Relaxed crystal structures

Mg3Ni2Sn (Fd-3m), relaxed in r2SCAN+rVV10:
{"group": "Fd-3m", "origin": 2, "cell": {"a": 11.727}, "sites": [["Mg", "48f", 0.3163, 0.125, 0.125], ["Ni", "32e", 0.2889, 0.2889, 0.2889], ["Sn", "16d", 0.5, 0.5, 0.5]]}

LiNiSn (F-43m), relaxed in r2SCAN+rVV10:
{"group": "F-43m", "cell": {"a": 5.885}, "sites": [["Li", "4b", 0.5, 0.5, 0.5], ["Ni", "4c", 0.25, 0.25, 0.25], ["Sn", "4a", 0, 0, 0]]}

LiNiSn (P63/mmc), relaxed in r2SCAN+rVV10:
{"group": "P6_3/mmc", "cell": {"a": 4.414, "c": 5.323}, "sites": [["Li", "2a", 0, 0, 0], ["Ni", "2c", "1/3", "2/3", 0.25], ["Sn", "2d", "1/3", "2/3", 0.75]]}

Zr3Ni2CuSn3 (Imm2), relaxed in r2SCAN+rVV10:
{"group": "Imm2", "cell": {"a": 4.328, "b": 12.98, "c": 6.126}, "sites": [["Cu", "2a", 0, 0, 0], ["Ni", "4d", 0, 0.3332, -0.0005], ["Sn", "2b", 0, 0.5, 0.2498], ["Sn", "4d", 0, 0.1674, 0.2498], ["Zr", "2b", 0, 0.5, 0.7585], ["Zr", "4d", 0, 0.1693, 0.7456]]}

Ni2Zn3Sn (Fd-3m), relaxed in r2SCAN+rVV10:
{"group": "Fd-3m", "origin": 2, "cell": {"a": 11.116}, "sites": [["Zn", "48f", 0.3041, 0.125, 0.125], ["Ni", "32e", 0.2794, 0.2794, 0.2794], ["Sn", "16d", 0.5, 0.5, 0.5]]}

MoSnSb (P4/mbm), relaxed in r2SCAN:
{"group": "P4/mbm", "cell": {"a": 6.689, "c": 5.569}, "sites": [["Mo", "4e", 0, 0, 0.255], ["Sn", "4g", 0.1528, 0.6528, 0], ["Sb", "4h", 0.3434, 0.8434, 0.5]]}

VCoSn4 (P4/nbm), relaxed in r2SCAN:
{"group": "P4/nbm", "origin": 1, "cell": {"a": 6.567, "c": 5.526}, "sites": [["V", "2a", 0, 0, 0], ["Co", "2b", 0, 0, 0.5], ["Sn", "8m", 0.1646, 0.6646, 0.2586]]}

VMnSn2Sb2 (F222), relaxed in r2SCAN+rVV10:
{"group": "F222", "cell": {"a": 9.599, "b": 9.16, "c": 5.588}, "sites": [["V", "4a", 0, 0, 0], ["Mn", "4b", 0, 0, 0.5], ["Sb", "8j", 0.4067, 0.25, 0.25], ["Sn", "8i", 0.25, 0.9117, 0.25]]}

VCrSnSb (P3m1), relaxed in r2SCAN:
{"group": "P3m1", "cell": {"a": 3.992, "c": 6.182}, "sites": [["V", "1a", 0, 0, 0], ["Cr", "1a", 0, 0, 0.5084], ["Sn", "1b", "1/3", "2/3", 0.2608], ["Sb", "1c", "2/3", "1/3", 0.7508]]}

MnSn2 (I4/mcm), relaxed in r2SCAN+rVV10:
{"group": "I4/mcm", "cell": {"a": 6.689, "c": 5.535}, "sites": [["Mn", "4a", 0, 0, 0.25], ["Sn", "8h", 0.1652, 0.6652, 0]]}

VMn5Sn10Sb2 (F222), relaxed in r2SCAN+rVV10:
{"group": "F222", "cell": {"a": 9.547, "b": 9.414, "c": 16.535}, "sites": [["V", "4a", 0, 0, 0], ["Mn", "8g", 0, 0, 0.1647], ["Mn", "8g", 0, 0, 0.335], ["Mn", "4b", 0, 0, 0.5], ["Sb", "8j", 0.5823, 0.25, 0.25], ["Sn", "16k", 0.4088, 0.2478, 0.0804], ["Sn", "16k", 0.2518, 0.9112, 0.0816], ["Sn", "8i", 0.25, 0.0857, 0.25]]}

MoMn2FeSn8 (P422), relaxed in r2SCAN:
{"group": "P422", "cell": {"a": 6.737, "c": 5.488}, "sites": [["Mo", "1a", 0, 0, 0], ["Mn", "1b", 0, 0, 0.5], ["Fe", "1c", 0.5, 0.5, 0], ["Mn", "1d", 0.5, 0.5, 0.5], ["Sn", "8p", 0.1622, 0.6607, 0.2378]]}

CrFeSn4 (I422), relaxed in r2SCAN:
{"group": "I422", "cell": {"a": 6.67, "c": 5.433}, "sites": [["Cr", "2a", 0, 0, 0], ["Fe", "2b", 0, 0, 0.5], ["Sn", "8j", 0.1625, 0.6625, 0.25]]}

NbMnFe2Sn8 (P422), relaxed in r2SCAN+rVV10:
{"group": "P422", "cell": {"a": 6.739, "c": 5.378}, "sites": [["Nb", "1a", 0, 0, 0], ["Mn", "1b", 0, 0, 0.5], ["Fe", "1c", 0.5, 0.5, 0], ["Fe", "1d", 0.5, 0.5, 0.5], ["Sn", "8p", 0.169, 0.6503, 0.2465]]}
